Relaxed structures from a DFT study of an interstitial O2 molecule in amorphous In-Ga oxide (In:Ga = 1:1)

They can include metastable forms and reference structures, such as a clean host or a free molecule. Learned potentials proposed many of the starting structures, and made any amorphous part.

A periodic cell (Ga36In36O110, charge -2), relaxed in HSE06:
182
Lattice="13.1439 0 0 0 13.1439 0 0 0 13.1439" pbc="T T T"
O 3.764 12.843 0.144
O 5.614 7.761 0.158
O 13.011 3.955 0.257
In 2.704 10.847 0.434
O 12.772 0.842 0.539
Ga 5.527 3.609 0.533
O 9.655 5.27 0.465
In 7.192 6.423 0.511
In 10.391 7.369 0.465
Ga 12.78 9.93 0.499
Ga 8.026 0.425 0.613
O 8.434 8.118 0.804
In 7.936 10.129 0.77
Ga 8.499 3.317 0.977
O 12.317 6.379 0.998
O 11.438 11.403 0.988
O 7.076 4.45 1.103
In 0.866 2.462 1.391
O 3.304 7.601 1.423
O 0.955 11.275 1.384
In 11.38 4.441 1.501
O 7.478 1.844 1.666
O 7.956 12.07 1.749
In 3.741 0.982 1.756
O 4.765 2.791 1.938
O 10.025 2.962 1.854
Ga 12.061 12.932 1.87
In 5.196 8.561 2.028
O 12.719 9.028 2.107
O 4.167 10.571 2.15
O 10.428 0.389 2.627
O 6.617 6.925 2.576
O 10.255 7.321 2.579
O 6.861 9.712 2.635
O 1.947 1.089 2.655
O 1.842 3.896 2.735
O 5.363 0.387 2.911
O 12.424 2.726 2.886
In 6.077 11.646 3.012
In 12.239 7.299 3.084
Ga 6.141 2.132 3.217
In 8.442 8.08 3.171
O 9.643 9.951 3.215
In 2.707 7.071 3.316
In 0.345 10.541 3.255
Ga 10.685 2.101 3.441
O 4.164 5.464 3.38
O 11.562 5.226 3.533
In 9.377 11.974 3.487
O 12.835 12.5 3.496
Ga 6.033 5.566 3.68
O 2.004 9.272 3.728
Ga 3.326 3.877 3.805
O 6.758 3.898 3.754
O 0.831 6.51 3.901
Ga 3.554 10.289 3.916
O 4.387 8.369 3.996
In 0.298 4.356 4.061
O 8.443 6.119 4.444
In 1.306 0.302 4.464
O 4.466 2.617 4.492
O 9.607 3.432 4.501
Ga 10.116 5.404 4.688
O 2.629 11.812 4.66
O 7.497 11.992 4.709
O 7.267 1.68 4.798
O 12.636 9.52 4.89
O 5.101 10.85 4.868
In 10.537 9.511 5.107
O 10.918 1.314 5.191
Ga 7.87 3.422 5.165
O 10.964 7.252 5.33
O 8.358 8.736 5.25
O 10.412 11.62 5.269
O 2.294 4.318 5.42
O 5.856 6.183 5.422
In 1.289 8.851 5.637
O 12.714 3.46 5.725
O 2.817 7.247 5.738
Ga 4.659 7.567 5.691
In 6.919 10.152 5.715
Ga 6.917 0.254 5.844
O 2.168 1.532 5.959
Ga 3.997 1.802 6.044
Ga 11.441 12.907 6.012
O 5.078 0.299 6.201
In 7.67 6.893 6.208
O 0.145 12.939 6.206
In 10.866 2.92 6.525
O 9.914 4.865 6.475
In 3.728 11.768 6.51
O 11.671 7.006 6.564
O 5.921 8.479 6.629
Ga 2.48 5.684 6.65
O 7.233 4.1 6.829
O 2.692 9.962 6.805
In 1.108 3.168 7.003
O 10.667 9.469 7.224
O 0.749 8.318 7.506
O 7.682 13.044 7.506
O 9.181 2.216 7.596
O 4.038 5.717 7.577
O 4.14 2.572 7.734
O 7.614 10.184 7.698
Ga 0.891 0.277 7.83
O 1.147 5.129 7.755
O 10.982 13.113 7.818
Ga 12.113 8.418 7.892
In 5.411 4.259 7.99
O 8.618 7.35 7.975
O 5.142 11.252 7.963
Ga 9.091 9.192 8.078
In 10.717 5.615 8.158
O 2.783 13.032 8.156
Ga 2.353 8.874 8.316
Ga 8.287 3.61 8.375
O 11.667 3.734 8.371
Ga 9.29 0.44 8.465
O 0.545 1.935 8.525
In 5.785 9.378 8.601
O 4.06 8.274 8.665
Ga 6.376 12.411 8.677
O 0.378 12.109 8.988
Ga 3.946 1.169 9.127
O 12.123 6.798 9.086
O 9.061 5.008 9.334
O 5.974 6.094 9.296
In 11.577 11.57 9.346
O 5.774 0.861 9.359
Ga 0.632 5.843 9.448
Ga 3.991 6.545 9.389
O 6.773 3.417 9.47
O 2.065 7.005 9.493
O 11.994 9.486 9.453
O 9.516 11.844 9.494
O 1.923 9.771 9.823
Ga 12.398 2.956 9.889
O 9 9.089 9.923
In 7.872 7.153 10.024
In 2.17 11.737 10.002
O 8.916 1.331 10.094
O 3.875 4.819 10.211
O 6.743 11.427 10.2
O 0.614 4.223 10.416
O 3.005 2.017 10.469
O 6.349 8.637 10.453
Ga 8.432 10.761 10.512
O 3.878 12.776 10.62
O 11.951 1.315 10.781
In 7.007 1.749 10.915
In 11.594 8.085 10.882
In 5.824 4.763 10.996
O 10.956 3.492 11.117
In 1.864 8.266 11.262
In 2.486 3.81 11.417
O 0.18 6.87 11.431
O 9.997 6.903 11.379
Ga 10.117 1.833 11.47
In 9.491 4.85 11.512
O 3.811 7.531 11.497
O 11.84 11.863 11.467
O 7.521 5.837 11.642
O 1.431 12.832 11.665
Ga 12.863 0.21 11.932
Ga 2.905 0.798 11.912
Ga 5.214 8.93 11.905
O 3.872 10.283 11.931
In 5.374 11.941 11.884
O 5.628 2.897 11.993
O 8.609 2.891 12.262
O 9.013 10.835 12.271
O 6.799 0.251 12.391
Ga 10.453 11.866 12.649
O 11.428 8.993 12.725
O 1.204 9.541 12.684
O 9.714 0.447 12.812
O 2.19 5.479 12.752
Ga 0.358 5.677 12.885
O 6.213 10.324 12.872
O 2.472 2.262 13.05
O 4.937 5.211 12.978
Ga 3.724 6.551 13.109
